Relaxed point defects in Ag4CdGe2S7 (Cc)

Each is one defect in a periodic cell, named by the atoms that it adds and removes. Nearby atoms may have rearranged, and its site needn't be the most stable one. Unless it was free, the lattice is the bulk crystal's, which may come from another functional.

Cd in place of one S atom (Ag24Cd7Ge12S41, charge -1, atomic moments summing to 0.7 μB), relaxed in r2SCAN:
84
Lattice="-0.6033 0 10.5685 8.7842 -10.2547 -0.011 8.7842 10.2547 -0.011" pbc="T T T"
Ag 8.859 4.509 0.05
S 11.644 -5.791 0.336
S 2.788 -2.347 0.25
S 11.638 1.055 0.298
Ag 12.577 -1.275 0.633
Ag 12.665 5.633 0.575
S 15.534 2.184 1.014
S 6.695 5.572 1.063
S 6.943 -1.268 1.214
S 1.71 0.756 1.494
Cd 7.484 1.251 1.523
Ag 3.527 2.345 1.508
Cd 7.413 -5.622 1.58
S 10.626 -2.55 1.65
Cd 7.412 7.97 1.609
S 10.751 4.315 1.683
Ge 11.089 -4.641 2.123
Ge 2.317 -1.27 2.116
Ge 11.116 2.187 2.084
S 14.22 -0.977 2.531
S 5.435 -4.338 2.572
Ge 14.731 1.176 2.818
S 5.595 2.448 2.799
Ge 5.989 4.639 2.946
Ge 5.966 -2.212 2.988
S 9.439 7.903 3.122
S 9.385 -5.627 3.183
S 9.418 1.265 3.201
Ag 9.787 -8.182 3.458
Ag 9.649 -1.304 3.583
S 4.079 -1.084 3.641
S 12.867 2.206 3.647
S 12.834 -4.654 3.718
Ag 10.029 5.351 3.797
S 7.483 -8.881 4.401
S 7.537 5.114 4.459
Ag 13.271 -2.269 4.607
S 7.472 -2.129 4.618
Ag 13.303 4.562 4.601
Ag 8.165 9.263 4.885
Ag 8.628 2.919 5.036
Ag 4.654 1.623 5.232
Ag 8.475 -4.387 5.271
S 11.265 -1.13 5.561
S 2.32 2.222 5.602
S 11.49 5.893 5.723
Ag 12.268 1.175 5.902
Ag 3.316 -1.836 6.017
Ag 3.504 4.421 6.038
S 6.466 -5.674 6.241
S 15.135 -2.261 6.324
S 6.82 1.525 6.383
S 1.089 -0.91 6.702
Cd 7.017 -8.079 6.797
S 10.396 2.622 6.813
S 10.366 -4.361 6.936
Cd 7.157 -0.93 6.86
Cd 7.144 5.615 6.963
Ge 10.771 -2.253 7.374
Ge 10.869 4.673 7.437
Ge 1.794 1.059 7.483
S 13.868 0.883 7.828
S 5.049 -1.933 7.862
S 5.218 4.328 7.903
Ge 5.645 -4.502 8.036
Ge 14.395 -1.249 8.144
S 8.887 -8.048 8.448
Ge 5.86 2.181 8.375
S 9.114 -1.239 8.476
S 9.153 5.641 8.496
Cd 3.974 0.427 8.634
Ag 9.633 1.286 8.731
Ag 9.466 8.215 8.811
Ag 9.431 -5.555 8.913
S 12.522 -2.285 8.946
S 12.6 4.536 8.948
S 7.134 -4.85 9.741
S 7.133 8.747 9.755
S 7.551 2.211 9.881
Ag 13.038 2.184 9.904
Ag 4.236 5.588 9.873
Ag 8.005 -9.466 10.326
Ag 4.493 -1.828 10.308
Ag 8.319 -2.765 10.37

Cd in place of one S atom (Ag24Cd7Ge12S41, charge -3, atomic moments summing to 0.6 μB), loosely relaxed in r2SCAN:
84
Lattice="-0.6033 0 10.5685 8.7842 -10.2547 -0.011 8.7842 10.2547 -0.011" pbc="T T T"
Ag 8.872 4.481 0.08
S 2.834 -2.376 0.317
S 11.694 1.033 0.266
S 11.679 -5.869 0.37
Ag 3.961 -4.658 0.588
Ag 12.539 -1.321 0.652
Cd 6.678 1.13 1.016
Ag 3.884 2.085 0.998
S 15.541 2.144 1.06
S 6.687 5.562 1.073
S 7.025 -1.413 1.323
Cd 7.446 -5.639 1.585
S 1.783 0.796 1.62
Cd 7.427 7.95 1.636
S 10.609 -2.608 1.666
S 10.792 4.282 1.661
Ge 11.034 2.121 2.044
Ge 11.109 -4.698 2.142
Ge 2.344 -1.27 2.148
S 14.21 -1.025 2.535
S 5.443 -4.408 2.647
Ge 14.693 1.136 2.839
S 5.536 2.489 2.909
S 9.23 1.276 2.957
Ge 6.001 4.645 2.978
Ge 5.972 -2.285 3.077
S 9.456 7.896 3.146
S 9.404 -5.659 3.217
Ag 9.532 -1.197 3.493
Ag 9.775 -8.221 3.587
S 12.804 2.135 3.639
S 12.854 -4.607 3.728
S 4.093 -1.12 3.684
Ag 10.164 5.318 3.793
S 7.449 -8.942 4.414
S 7.615 5.144 4.421
S 7.453 -2.171 4.738
Ag 13.266 -2.222 4.662
Ag 13.272 4.483 4.663
Ag 8.733 2.865 4.866
Ag 8.307 9.283 4.932
Ag 8.41 -4.479 5.337
Ag 4.613 1.748 5.312
S 11.193 -1.145 5.518
S 2.286 2.289 5.719
S 11.498 5.921 5.776
Ag 12.226 1.138 5.924
Ag 3.513 4.501 6.048
Ag 3.307 -1.828 6.058
S 6.458 -5.816 6.237
S 15.163 -2.176 6.322
S 6.858 1.679 6.303
Cd 7.016 -8.149 6.83
S 1.114 -0.826 6.838
S 10.375 2.639 6.805
Cd 7.056 -0.789 6.896
Cd 7.261 5.715 6.89
S 10.336 -4.357 6.977
Ge 10.723 -2.236 7.359
Ge 10.91 4.663 7.49
Ge 1.849 1.135 7.643
S 5.286 4.554 7.847
Ge 5.682 -4.346 7.916
S 4.855 -1.257 7.938
S 13.83 0.872 7.853
Ge 14.385 -1.24 8.17
Ge 5.836 2.359 8.25
S 8.832 -8.047 8.516
S 9.073 -1.23 8.467
S 9.175 5.642 8.524
Ag 9.623 1.318 8.764
S 12.496 -2.276 8.931
S 12.653 4.538 8.929
Ag 9.493 8.208 8.896
Ag 9.403 -5.555 8.974
Cd 3.914 0.828 9.154
S 7.091 -4.917 9.77
S 7.507 2.244 9.83
S 7.127 8.764 9.785
Ag 12.99 -4.663 9.882
Ag 13.077 2.244 9.93
Ag 8.418 -2.911 10.285
Ag 4.568 -1.806 10.333
Ag 8.105 -9.49 10.444

Cd in place of one Ag atom (Ag23Cd7Ge12S42, charge +1), relaxed in r2SCAN:
84
Lattice="-0.6033 0 10.5685 8.7842 -10.2547 -0.011 8.7842 10.2547 -0.011" pbc="T T T"
S 11.639 -5.765 0.318
S 2.84 -2.303 0.337
S 11.653 1.084 0.323
Ag 12.555 -1.27 0.686
Ag 3.816 2.161 0.656
Ag 12.558 5.592 0.666
S 6.783 -1.273 1.083
S 15.588 2.154 1.078
S 6.785 5.553 1.074
Cd 7.353 -5.64 1.61
S 10.602 -2.573 1.649
Cd 7.424 1.156 1.647
S 10.618 4.28 1.641
Cd 7.405 7.978 1.631
S 1.827 0.867 1.664
Ge 11.113 -4.648 2.113
Ge 11.086 2.191 2.12
Ge 2.305 -1.254 2.171
S 5.407 -4.373 2.608
S 14.224 -0.975 2.591
S 5.432 2.445 2.588
Ge 5.971 -2.243 2.908
Ge 14.74 1.161 2.873
Ge 5.977 4.582 2.901
S 9.374 -5.628 3.198
S 9.412 1.196 3.219
S 9.389 8.04 3.229
Cd 9.743 -8.152 3.647
Ag 9.776 -1.363 3.644
Ag 9.768 5.455 3.643
S 12.875 -4.599 3.655
S 4.083 -1.177 3.691
S 12.89 2.24 3.663
S 7.475 -8.869 4.547
S 7.479 -1.999 4.521
S 7.472 4.838 4.521
Ag 13.338 -2.257 4.7
Ag 4.606 1.152 4.695
Ag 13.338 4.576 4.7
Ag 8.463 -4.216 5.215
Ag 8.5 2.619 5.173
Ag 8.452 9.388 5.217
S 11.337 -1.079 5.61
S 2.573 2.333 5.608
S 11.33 5.749 5.609
Ag 12.287 -5.535 5.947
Ag 3.497 -2.178 5.976
Ag 12.264 1.272 5.951
S 6.47 -5.57 6.367
S 15.244 -2.17 6.365
S 6.491 1.268 6.363
S 10.316 -4.279 6.916
Cd 7.122 -1.161 6.934
S 1.529 -0.87 6.922
S 10.313 2.554 6.929
Cd 7.112 5.659 6.936
Cd 7.096 -7.971 6.983
Ge 10.787 -2.188 7.411
Ge 1.994 1.204 7.428
Ge 10.78 4.641 7.413
S 5.139 -2.449 7.882
S 13.916 0.96 7.863
S 5.122 4.376 7.874
Ge 5.652 -4.589 8.192
Ge 14.44 -1.18 8.188
Ge 5.672 2.243 8.183
S 9.123 -8.023 8.502
S 9.108 -1.201 8.508
S 9.099 5.632 8.508
Ag 9.482 -5.443 8.923
S 3.783 1.163 8.942
Ag 9.474 1.367 8.929
Ag 9.463 8.186 8.906
S 12.565 -2.245 8.96
S 12.566 4.599 8.958
S 7.181 -4.842 9.791
S 7.169 1.99 9.803
S 7.18 8.841 9.806
Ag 13.054 -4.588 9.972
Ag 4.274 -1.179 9.991
Ag 13.055 2.253 9.965
Ag 8.167 -9.434 10.438
Ag 8.185 -2.615 10.457
Ag 8.193 4.208 10.462

Cd in place of one Ge atom (Ag24Cd7Ge11S42, charge -2), loosely relaxed in r2SCAN:
84
Lattice="-0.6033 0 10.5685 8.7842 -10.2547 -0.011 8.7842 10.2547 -0.011" pbc="T T T"
S 11.651 -5.733 0.318
S 2.783 -2.391 0.342
S 11.726 1.092 0.331
Ag 12.59 5.55 0.646
Ag 12.559 -1.281 0.722
Ag 3.769 2.169 0.692
S 6.73 -1.251 1.089
S 15.583 2.137 1.066
S 6.789 5.568 1.097
Cd 7.436 -5.69 1.64
S 10.582 -2.56 1.646
Cd 7.399 7.981 1.635
S 1.809 0.824 1.687
Cd 7.481 1.201 1.675
S 10.651 4.279 1.664
Ge 11.086 -4.645 2.119
Ge 2.287 -1.268 2.146
Ge 11.109 2.183 2.115
S 5.432 -4.433 2.565
S 14.235 -0.963 2.616
S 5.425 2.457 2.599
Ge 5.968 -2.29 2.883
Ge 14.759 1.182 2.897
Ge 5.976 4.578 2.915
S 9.428 -5.7 3.197
S 9.377 8.005 3.22
S 9.476 1.203 3.26
S 12.866 -4.586 3.642
Ag 9.73 -1.355 3.647
Ag 9.897 -8.27 3.745
S 4.07 -1.25 3.672
S 12.894 2.239 3.675
Ag 9.771 5.431 3.663
S 7.498 -8.76 4.492
S 7.478 -2.144 4.492
S 7.472 4.861 4.536
Ag 13.333 -2.284 4.722
Ag 4.52 1.098 4.693
Ag 13.341 4.586 4.678
Ag 8.487 9.514 5.104
Ag 8.487 -4.335 5.164
Ag 8.473 2.612 5.197
S 11.318 -1.101 5.609
S 11.351 5.768 5.617
S 2.584 2.337 5.729
Ag 12.289 -5.506 5.93
Ag 12.247 1.251 5.944
Ag 3.492 -2.126 6.027
S 6.602 1.145 6.057
S 15.277 -2.039 6.329
S 6.459 -5.585 6.369
Cd 7.09 -8.017 6.912
S 10.272 -4.279 6.927
Cd 7.15 -1.096 6.866
S 1.465 -0.87 6.887
S 10.326 2.562 6.935
Cd 7.077 5.764 6.948
Ge 10.76 -2.199 7.423
Ge 10.775 4.649 7.407
Ge 2.001 1.179 7.519
S 5.075 4.712 7.845
S 5.189 -2.441 7.883
S 13.891 0.991 7.865
Cd 5.691 2.308 8.071
Ge 5.678 -4.577 8.19
Ge 14.425 -1.147 8.17
S 9.029 -8.051 8.493
S 9.1 -1.201 8.514
S 9.11 5.637 8.503
Ag 9.485 -5.506 8.921
Ag 9.486 1.365 8.936
S 12.581 4.613 8.936
Ag 9.459 8.199 8.884
S 12.54 -2.172 8.959
S 3.631 1.074 9.038
S 7.19 -4.834 9.806
S 7.154 8.84 9.797
Ag 13.066 -4.565 9.992
Ag 4.203 -1.213 9.987
S 7.312 1.948 9.961
Ag 13.084 2.31 9.961
Ag 8.212 -9.463 10.462
Ag 8.123 -2.565 10.477
Ag 8.199 4.198 10.468

Cd in place of one Ge atom (Ag24Cd7Ge11S42, charge -1, atomic moments summing to 0.8 μB), loosely relaxed in r2SCAN:
84
Lattice="-0.6033 0 10.5685 8.7842 -10.2547 -0.011 8.7842 10.2547 -0.011" pbc="T T T"
S 11.662 -5.724 0.314
S 2.773 -2.382 0.336
S 11.693 1.092 0.325
Ag 12.584 5.577 0.65
Ag 12.558 -1.264 0.716
Ag 3.756 2.184 0.694
S 6.73 -1.242 1.087
S 15.579 2.135 1.055
S 6.774 5.569 1.1
Cd 7.44 -5.7 1.637
S 10.593 -2.561 1.649
Cd 7.403 7.989 1.629
S 1.809 0.824 1.685
Cd 7.472 1.194 1.685
S 10.661 4.285 1.664
Ge 11.096 -4.649 2.124
Ge 2.285 -1.27 2.15
Ge 11.114 2.187 2.125
S 5.441 -4.428 2.558
S 14.233 -0.958 2.605
S 5.423 2.454 2.591
Ge 5.966 -2.286 2.884
Ge 14.769 1.183 2.892
Ge 5.97 4.577 2.924
S 9.438 -5.709 3.196
S 9.375 8.009 3.226
S 9.467 1.215 3.261
Ag 9.734 -1.325 3.621
Ag 9.763 5.444 3.648
Ag 9.934 -8.279 3.747
S 12.863 -4.598 3.67
S 4.067 -1.251 3.682
S 12.901 2.244 3.668
S 7.513 -8.752 4.484
S 7.502 -2.165 4.476
S 7.478 4.845 4.536
Ag 13.333 -2.273 4.708
Ag 4.515 1.114 4.673
Ag 13.358 4.596 4.672
Ag 8.492 9.526 5.111
Ag 8.513 -4.358 5.166
Ag 8.473 2.607 5.212
S 11.315 -1.096 5.599
S 11.349 5.746 5.607
S 2.596 2.334 5.743
Ag 12.261 1.245 5.935
Ag 12.248 -5.519 5.997
Ag 3.482 -2.16 6.027
S 6.587 1.141 6.043
S 15.273 -2.04 6.32
S 6.469 -5.585 6.371
Cd 7.119 -1.131 6.824
Cd 7.086 -8.022 6.906
S 1.475 -0.872 6.882
S 10.332 2.546 6.938
Cd 7.064 5.772 6.93
S 10.273 -4.264 6.959
Ge 10.77 -2.17 7.424
Ge 10.785 4.644 7.409
Ge 1.996 1.17 7.536
S 5.179 -2.448 7.883
S 13.886 0.993 7.868
S 5.082 4.677 7.866
Cd 5.693 2.256 8.087
Ge 5.68 -4.583 8.191
Ge 14.435 -1.141 8.165
S 9.028 -8.054 8.494
S 9.065 -1.199 8.495
S 9.101 5.632 8.482
Ag 9.463 -5.523 8.931
Ag 9.468 1.339 8.913
S 12.58 4.606 8.945
Ag 9.465 8.184 8.868
S 12.544 -2.168 8.958
S 3.626 1.06 9.057
S 7.19 -4.806 9.814
S 7.163 8.832 9.789
Ag 13.063 -4.528 9.981
Ag 4.205 -1.238 9.988
S 7.352 2.004 9.971
Ag 13.066 2.302 9.974
Ag 8.2 -9.468 10.47
Ag 8.125 -2.544 10.497
Ag 8.214 4.258 10.484

Ge in place of one S atom (Ag24Cd6Ge13S41, charge -2), loosely relaxed in r2SCAN:
84
Lattice="-0.6033 0 10.5685 8.7842 -10.2547 -0.011 8.7842 10.2547 -0.011" pbc="T T T"
S 11.643 1.083 0.303
S 11.61 -5.731 0.354
S 2.809 -2.39 0.386
Ag 12.541 -1.285 0.643
Ag 12.666 5.573 0.622
Ag 3.868 2.265 0.771
S 15.556 2.138 1.026
S 6.802 -1.303 1.139
S 6.74 5.575 1.093
Cd 7.333 1.211 1.506
Cd 7.42 -5.678 1.6
S 10.672 4.297 1.622
Cd 7.413 7.995 1.62
S 10.579 -2.501 1.696
S 1.812 0.863 1.651
Ge 11.063 -4.6 2.136
Ge 11.051 2.188 2.093
Ge 2.292 -1.212 2.152
S 5.45 -4.39 2.598
S 14.198 -0.979 2.555
S 5.465 2.471 2.724
Ge 14.72 1.167 2.842
Ge 5.97 4.613 2.948
Ge 5.967 -2.245 2.954
S 9.381 -5.629 3.203
S 9.337 1.235 3.152
S 9.383 8.032 3.214
Ag 9.784 -8.218 3.64
S 12.84 2.214 3.63
Ag 9.868 5.481 3.629
S 12.846 -4.607 3.699
Ag 9.663 -1.309 3.683
S 4.079 -1.168 3.705
S 7.437 -8.791 4.448
S 7.531 4.951 4.498
S 7.438 -2.072 4.615
Ag 13.314 -2.274 4.675
Ag 13.333 4.547 4.659
Ag 4.567 1.182 4.884
Ag 8.495 2.682 5.121
Ag 8.407 9.503 5.102
Ag 8.479 -4.311 5.214
S 11.307 -1.103 5.607
S 2.479 2.31 5.627
S 11.395 5.799 5.62
Ag 12.246 1.248 5.922
Ag 12.318 -5.692 6.025
Ag 3.448 -2.046 6.073
S 6.478 -5.651 6.309
S 15.226 -2.128 6.336
S 6.602 1.379 6.354
S 1.398 -0.819 6.843
Cd 7.085 -8.083 6.889
S 10.335 -4.311 6.925
S 10.327 2.595 6.881
Cd 7.171 5.721 6.931
Cd 7.016 -1.032 6.959
Ge 10.757 -2.219 7.413
Ge 10.817 4.67 7.4
Ge 2.099 1.202 7.539
S 5.257 4.417 7.849
S 5.136 -2.465 7.922
S 13.865 0.932 7.852
Ge 5.704 -4.611 8.125
Ge 14.426 -1.194 8.181
Ge 5.602 2.185 8.264
S 9.005 -8.07 8.44
S 9.077 -1.218 8.493
S 9.165 5.693 8.498
Ag 9.507 1.332 8.844
Ag 9.485 -5.591 8.881
S 12.554 -2.276 8.948
S 12.6 4.578 8.922
Ag 9.566 8.291 8.902
Ge 3.784 1.025 9.258
S 7.201 -4.848 9.772
S 7.31 2.106 9.792
S 7.182 8.804 9.779
Ag 13.044 2.254 9.945
Ag 4.263 5.541 9.921
Ag 4.283 -1.284 10.004
Ag 8.228 -9.463 10.409
Ag 8.188 -2.629 10.467
Ag 8.208 4.338 10.479

Ge in place of one S atom (Ag24Cd6Ge13S41, charge -1, atomic moments summing to 0.6 μB), relaxed in r2SCAN:
84
Lattice="-0.6033 0 10.5685 8.7842 -10.2547 -0.011 8.7842 10.2547 -0.011" pbc="T T T"
S 11.638 -5.759 0.325
S 11.645 1.089 0.308
S 2.8 -2.363 0.353
Ag 12.559 -1.267 0.641
Ag 12.625 5.589 0.64
Ag 3.771 2.207 0.898
S 15.557 2.149 1.038
S 6.823 -1.289 1.126
S 6.751 5.576 1.092
Cd 7.4 1.208 1.531
Cd 7.411 -5.673 1.61
S 10.66 4.298 1.627
Cd 7.406 8.002 1.633
S 10.624 -2.549 1.664
S 1.753 0.842 1.65
Ge 11.09 -4.643 2.131
Ge 11.069 2.196 2.102
Ge 2.286 -1.224 2.15
S 5.443 -4.377 2.592
S 14.202 -0.966 2.563
S 5.495 2.451 2.712
Ge 5.974 -2.239 2.941
Ge 14.729 1.177 2.857
Ge 5.982 4.605 2.94
S 9.391 -5.64 3.193
S 9.369 1.229 3.178
S 9.386 8.027 3.218
Ag 9.763 -8.213 3.643
Ag 9.713 -1.318 3.629
S 12.852 2.23 3.642
Ag 9.839 5.478 3.63
S 12.861 -4.617 3.689
S 4.088 -1.148 3.675
S 7.437 -8.801 4.479
S 7.521 4.917 4.512
S 7.476 -2.061 4.569
Ag 13.32 -2.269 4.671
Ag 13.337 4.559 4.654
Ag 4.565 1.189 4.879
Ag 8.49 2.66 5.149
Ag 8.419 9.483 5.123
Ag 8.498 -4.297 5.203
S 11.309 -1.104 5.598
S 2.48 2.312 5.615
S 11.381 5.79 5.608
Ag 12.25 1.243 5.923
Ag 12.312 -5.681 5.999
Ag 3.443 -2.074 6.003
S 6.458 -5.576 6.341
S 15.233 -2.134 6.334
S 6.574 1.322 6.377
Cd 7.059 -8.026 6.891
S 10.341 -4.312 6.923
Cd 7.095 -1.091 6.928
S 1.434 -0.837 6.856
S 10.335 2.593 6.89
Cd 7.149 5.712 6.936
Ge 10.774 -2.219 7.406
Ge 10.806 4.674 7.396
Ge 2.04 1.213 7.505
S 5.137 -2.441 7.881
S 13.87 0.943 7.854
S 5.223 4.397 7.854
Ge 5.681 -4.585 8.169
Ge 14.427 -1.186 8.172
Ge 5.636 2.197 8.257
S 8.995 -8.054 8.449
S 9.099 -1.22 8.499
S 9.148 5.682 8.496
Ag 9.514 1.33 8.849
Ag 9.473 -5.568 8.878
S 12.56 -2.269 8.943
S 12.592 4.6 8.936
Ag 9.504 8.267 8.883
Ge 3.736 1.062 9.266
S 7.197 -4.821 9.782
S 7.311 2.096 9.797
S 7.165 8.8 9.784
Ag 13.045 2.256 9.948
Ag 4.281 5.58 9.925
Ag 4.293 -1.313 10.034
Ag 8.176 -9.465 10.395
Ag 8.208 -2.614 10.475
Ag 8.201 4.334 10.484

Ge in place of one Ag atom (Ag23Cd6Ge13S42, charge +3), relaxed in r2SCAN:
84
Lattice="-0.6033 0 10.5685 8.7842 -10.2547 -0.011 8.7842 10.2547 -0.011" pbc="T T T"
S 11.647 -5.786 0.263
S 11.695 1.028 0.33
S 2.708 -2.009 0.384
Ag 3.842 2.166 0.559
Ag 12.478 5.862 0.637
Ag 12.468 -1.335 0.819
S 15.543 2.183 0.978
S 6.805 5.534 1.031
S 6.814 -1.271 1.098
Cd 7.228 -5.632 1.582
Cd 7.482 1.162 1.626
S 10.675 4.295 1.599
Cd 7.447 7.943 1.587
S 10.507 -2.685 1.744
S 1.725 1.061 1.962
Ge 11.218 -4.714 2.092
Ge 11.132 2.203 2.083
Ge 2.269 -1.214 2.363
S 5.445 2.426 2.516
S 5.347 -4.332 2.602
S 14.299 -0.972 2.626
Ge 14.752 1.175 2.761
Ge 5.987 -2.224 2.92
Ge 6.016 4.553 2.858
S 9.382 -5.841 3.205
S 9.457 1.238 3.213
S 9.346 8.026 3.31
S 12.921 -4.613 3.641
Ag 9.79 5.4 3.615
Ge 9.679 -8.061 3.74
Ag 9.774 -1.282 3.68
S 12.964 2.25 3.655
S 4.105 -1.138 3.765
S 7.663 -8.809 4.497
S 7.511 -2.086 4.528
S 7.489 4.811 4.49
Ag 13.345 -2.268 4.719
Ag 4.613 1.279 4.66
Ag 13.307 4.582 4.701
Ag 8.508 2.602 5.205
Ag 8.424 -4.315 5.26
Ag 8.357 9.363 5.289
S 2.426 2.315 5.453
S 11.366 -1.066 5.614
S 11.306 5.751 5.604
Ag 12.313 -5.569 5.901
Ag 12.261 1.297 5.903
Ag 3.548 -2.243 6.014
S 6.464 1.256 6.324
S 6.43 -5.606 6.377
S 15.233 -2.192 6.401
S 10.357 -4.286 6.874
Cd 7.149 -1.162 6.912
S 1.533 -0.924 6.887
S 10.331 2.542 6.942
Cd 7.101 5.615 6.912
Cd 7.128 -7.936 7.091
Ge 10.814 -2.188 7.404
Ge 1.932 1.128 7.438
Ge 10.776 4.636 7.408
S 13.939 0.957 7.801
S 5.087 4.337 7.833
S 5.172 -2.442 7.912
Ge 5.634 -4.594 8.208
Ge 14.448 -1.174 8.225
Ge 5.684 2.221 8.163
S 9.182 -7.997 8.547
S 9.12 -1.234 8.505
S 9.073 5.589 8.509
Ag 9.406 8.078 8.81
Ag 9.483 -5.358 8.892
S 3.768 1.117 8.876
Ag 9.523 1.321 8.933
S 12.561 -2.219 9.005
S 12.523 4.667 9.007
S 7.184 -4.881 9.788
S 7.191 1.959 9.762
Ag 12.965 2.269 9.813
S 7.227 8.935 9.824
Ag 4.294 5.664 9.941
Ag 4.298 -1.247 10.047
Ag 8.187 -2.634 10.438
Ag 8.173 -9.319 10.519
Ag 8.202 4.162 10.479

Ge in place of one Ag atom (Ag23Cd6Ge13S42, charge +1), loosely relaxed in r2SCAN:
84
Lattice="-0.6033 0 10.5685 8.7842 -10.2547 -0.011 8.7842 10.2547 -0.011" pbc="T T T"
S 2.846 -2.245 0.3
S 11.634 1.098 0.308
S 11.665 -5.926 0.473
Ag 12.584 -1.232 0.664
Ag 12.543 5.641 0.652
Ge 3.853 2.121 0.81
S 6.791 -1.246 1.098
S 15.575 2.151 1.073
S 6.736 5.568 1.088
Cd 7.373 -5.656 1.627
S 10.654 -2.631 1.583
S 10.602 4.299 1.611
Cd 7.4 8.007 1.606
S 1.857 0.967 1.706
Cd 7.39 1.193 1.658
Ge 2.333 -1.195 2.138
Ge 11.081 2.211 2.104
Ge 11.083 -4.668 2.245
S 5.405 -4.372 2.591
S 14.214 -0.968 2.579
S 5.413 2.516 2.747
Ge 5.985 -2.252 2.915
Ge 14.729 1.176 2.886
Ge 5.961 4.69 2.965
S 9.396 1.215 3.197
S 9.408 8.087 3.17
S 9.336 -5.578 3.266
Ag 9.802 -1.36 3.551
Ag 9.822 5.51 3.616
Ag 9.666 -8.114 3.669
S 4.097 -1.176 3.676
S 12.853 2.245 3.653
S 12.859 -4.54 3.756
S 7.431 -8.847 4.532
S 7.515 -1.998 4.504
S 7.51 4.925 4.527
Ag 13.336 -2.141 4.727
Ag 13.347 4.57 4.691
Ag 4.597 1.061 4.811
Ag 8.545 2.684 5.137
Ag 8.402 9.426 5.141
Ag 8.441 -4.216 5.297
S 2.569 2.316 5.519
S 11.271 -1.086 5.622
S 11.345 5.755 5.613
Ag 12.253 1.253 5.943
Ag 12.212 -5.594 5.991
Ag 3.502 -2.165 5.991
S 6.598 1.287 6.311
S 6.469 -5.605 6.373
S 15.24 -2.169 6.381
S 1.476 -0.911 6.839
Cd 7.146 -1.165 6.918
S 10.315 2.562 6.936
Cd 7.091 -8.027 6.954
S 10.299 -4.287 6.999
Cd 7.113 5.669 6.965
Ge 2.009 1.164 7.287
Ge 10.779 -2.189 7.445
Ge 10.793 4.646 7.417
S 5.173 -2.47 7.87
S 13.887 0.946 7.872
S 5.12 4.343 7.855
Ge 5.67 2.204 8.11
Ge 5.684 -4.61 8.197
Ge 14.441 -1.181 8.202
S 9.157 -8.086 8.442
S 9.103 -1.186 8.534
S 9.11 5.635 8.522
S 3.837 0.975 8.681
Ag 9.435 1.393 8.935
Ag 9.46 8.201 8.867
Ag 9.542 -5.589 8.962
S 12.576 -2.28 8.977
S 12.578 4.606 8.966
S 7.223 -4.863 9.796
S 7.107 1.981 9.801
S 7.201 8.883 9.81
Ag 4.322 -1.206 9.994
Ag 13.057 2.256 9.974
Ag 4.225 5.557 9.957
Ag 8.216 -9.38 10.446
Ag 8.168 4.181 10.448
Ag 8.168 -2.618 10.456

Ge in place of one Ag atom (Ag23Cd6Ge13S42, charge +2, atomic moments summing to 0.7 μB), loosely relaxed in r2SCAN:
84
Lattice="-0.6033 0 10.5685 8.7842 -10.2547 -0.011 8.7842 10.2547 -0.011" pbc="T T T"
S 11.634 -5.768 0.312
S 2.78 -2.245 0.334
S 11.665 1.065 0.333
Ag 3.805 2.162 0.632
Ag 12.546 -1.286 0.731
Ag 12.551 5.667 0.655
S 15.56 2.172 1.046
S 6.796 -1.275 1.09
S 6.787 5.549 1.058
Cd 7.313 -5.633 1.603
Cd 7.437 1.161 1.632
S 10.636 4.287 1.619
Cd 7.425 7.968 1.608
S 10.58 -2.598 1.676
S 1.812 0.897 1.728
Ge 11.152 -4.658 2.117
Ge 11.093 2.199 2.112
Ge 2.306 -1.267 2.221
S 5.389 -4.361 2.613
S 14.257 -0.974 2.61
S 5.431 2.441 2.565
Ge 14.732 1.17 2.835
Ge 5.983 -2.237 2.916
Ge 5.995 4.573 2.888
S 9.38 -5.684 3.208
S 9.415 1.219 3.216
S 9.375 8.05 3.26
Ag 9.778 -1.317 3.648
Ag 9.776 5.456 3.616
Ge 9.72 -8.103 3.689
S 12.896 -4.602 3.655
S 4.094 -1.158 3.709
S 12.907 2.246 3.662
S 7.524 -8.803 4.519
S 7.503 -2.039 4.524
S 7.486 4.828 4.508
Ag 13.351 -2.262 4.718
Ag 4.565 1.23 4.685
Ag 13.318 4.577 4.708
Ag 8.439 -4.272 5.232
Ag 8.487 2.607 5.196
Ag 8.43 9.448 5.226
S 11.35 -1.081 5.607
S 2.492 2.35 5.589
S 11.311 5.752 5.606
Ag 12.311 -5.545 5.939
Ag 12.264 1.272 5.931
Ag 3.515 -2.2 5.981
S 6.455 1.258 6.346
S 6.454 -5.593 6.369
S 15.263 -2.164 6.37
S 10.333 -4.282 6.895
Cd 7.135 -1.158 6.92
S 1.535 -0.878 6.9
S 10.32 2.544 6.924
Cd 7.102 5.644 6.919
Cd 7.119 -7.959 7.044
Ge 10.798 -2.189 7.405
Ge 10.772 4.634 7.407
Ge 1.982 1.176 7.465
S 13.924 0.959 7.839
S 5.153 -2.449 7.88
S 5.106 4.356 7.869
Ge 5.649 -4.591 8.194
Ge 14.452 -1.177 8.196
Ge 5.679 2.228 8.185
S 9.15 -8.015 8.549
S 9.112 -1.215 8.503
S 9.079 5.599 8.507
Ag 9.433 8.115 8.825
Ag 9.492 -5.402 8.908
S 3.788 1.133 8.945
Ag 9.511 1.339 8.921
S 12.572 -2.237 8.969
S 12.553 4.62 8.965
S 7.185 -4.859 9.789
S 7.193 1.968 9.783
S 7.209 8.878 9.808
Ag 13.016 2.262 9.903
Ag 13.053 -4.59 9.962
Ag 4.287 -1.267 10.019
Ag 8.193 -2.627 10.448
Ag 8.149 -9.387 10.503
Ag 8.18 4.188 10.48
